Relaxed surfaces of N9Ti6Al2H2 (P-3m1)

Miller indices refer to the conventional cell with roughly a = 3.0 Å, c = 22.7 Å. A slab's termination, or an adsorbate's site, needn't be the most stable one. Unless it was free, the lattice is the bulk crystal's, which may come from another functional.

A (0001) slab (2 Al, 2 H, 9 N and 6 Ti atoms), relaxed in r2SCAN with the first 11 atoms held:
19
Lattice="3.0302 0 0 -1.5151 2.6243 0 0 0 36.0287" pbc="T T F"
Ti 0 1.75 11.935
N 1.515 0.875 13.166
Ti 0 0 14.374
N 0 1.75 15.596
Ti 1.515 0.875 16.807
N 0 0 18.014
Ti 0 1.75 19.222
N 1.515 0.875 20.433
Ti 0 0 21.655
N 0 1.75 22.863
Ti 1.515 0.875 24.093
H 0 1.75 7.36
N 0 1.75 8.38
Al 0 0 9.072
N 0 0 10.869
N 0 0 25.16
Al 0 0 26.957
N 1.515 0.875 27.649
H 1.515 0.875 28.669
